Relaxed structures: LaScO3/SrSnO3 on PbHfO3(001)

Each layer is strained to the substrate's lattice, and an alloy is one ordered cell. In a superlattice, the layers' middles were held while the interfaces relaxed.

A superlattice of the two layers (La11O72Sc11Sn13Sr13), relaxed in r2SCAN:
120
Lattice="5.814 0 0 0 5.814 0 0 0 48.0116" pbc="T T T"
O 4.139 1.291 0.425
O 4.525 4.155 0.426
O 0.541 0.19 2.014
La 5.758 2.667 1.999
O 2.363 3.068 2.007
La 2.925 5.608 1.996
O 4.098 1.189 3.595
O 4.624 4.088 3.601
Sc 5.803 0.001 4.005
Sc 2.919 2.914 4.021
O 1.194 1.729 4.414
O 1.72 4.636 4.399
La 2.858 0.243 6.008
O 3.492 2.712 6.009
La 0.05 3.15 6.008
O 5.229 5.618 6.009
O 1.199 1.718 7.59
O 1.708 4.625 7.59
Sc 0 0 8.009
Sc 2.907 2.907 8.009
O 4.106 1.189 8.427
O 4.615 4.096 8.427
O 0.585 0.196 10.011
La 5.765 2.664 10.011
O 2.322 3.103 10.011
La 2.956 5.571 10.011
O 4.106 1.189 11.594
O 4.615 4.096 11.594
Sc 0 0 12.013
Sc 2.907 2.907 12.013
O 1.199 1.718 12.431
O 1.708 4.625 12.431
La 2.858 0.243 14.015
O 3.492 2.711 14.015
La 0.049 3.15 14.015
O 5.229 5.618 14.015
O 1.196 1.721 15.593
O 1.707 4.628 15.598
Sc 5.81 0.005 16.017
Sc 2.907 2.908 16.017
O 4.1 1.186 16.434
O 4.613 4.101 16.445
O 0.577 0.203 18.015
La 5.761 2.675 18.037
O 2.333 3.092 18.009
La 2.952 5.577 18.029
O 4.103 1.206 19.609
O 4.591 4.104 19.659
Sc 0.012 0.006 20.009
Sc 2.871 2.898 20.007
O 1.142 1.753 20.379
O 1.629 4.562 20.369
La 0.046 3.145 21.939
Sr 2.86 0.184 21.97
O 3.42 2.802 22.057
O 5.36 5.656 22.06
O 1.243 1.66 23.666
O 1.593 4.499 23.674
Sn 5.789 0.009 24.027
Sn 2.925 2.904 24.024
O 4.178 1.278 24.378
O 4.537 4.182 24.366
O 0.445 0.1 26.015
Sr 5.782 2.749 26.036
O 2.472 2.998 26.019
Sr 2.947 5.646 26.046
O 4.207 1.296 27.726
O 4.518 4.206 27.723
Sn 2.907 2.902 28.02
Sn 0.006 5.812 28.02
O 1.299 1.605 28.323
O 1.613 4.513 28.317
Sr 2.877 0.147 30.027
O 3.326 2.819 30.018
Sr 0.032 3.055 30.026
O 5.398 5.723 30.018
O 1.296 1.609 31.723
O 1.611 4.516 31.723
Sn 0 0 32.019
Sn 2.907 2.907 32.019
O 4.203 1.298 32.315
O 4.518 4.205 32.315
O 0.418 0.089 34.018
Sr 5.782 2.758 34.018
O 2.489 2.996 34.018
Sr 2.939 5.665 34.018
O 4.203 1.298 35.721
O 4.518 4.205 35.721
Sn 0 0 36.017
Sn 2.907 2.907 36.017
O 1.296 1.609 36.313
O 1.611 4.516 36.313
Sr 2.875 0.149 38.016
O 3.325 2.818 38.016
Sr 0.032 3.056 38.016
O 5.396 5.725 38.016
O 1.297 1.606 39.714
O 1.61 4.515 39.712
Sn 2.907 2.906 40.015
Sn 0.001 5.812 40.016
O 4.203 1.296 40.306
O 4.52 4.203 40.305
O 0.422 0.088 42.016
Sr 5.784 2.754 42.008
O 2.484 2.998 42.008
Sr 2.94 5.662 42.012
O 4.203 1.302 43.697
O 4.521 4.199 43.695
Sn 5.811 0.001 44.016
Sn 2.917 2.908 44.007
O 1.306 1.613 44.308
O 1.626 4.515 44.311
Sr 2.889 0.167 45.985
O 3.361 2.804 46.016
Sr 0.048 3.08 45.981
O 5.405 5.717 45.994
O 1.235 1.719 47.747
O 1.713 4.601 47.757
Sc 0.043 0.002 47.983
Sn 2.881 2.916 48.006
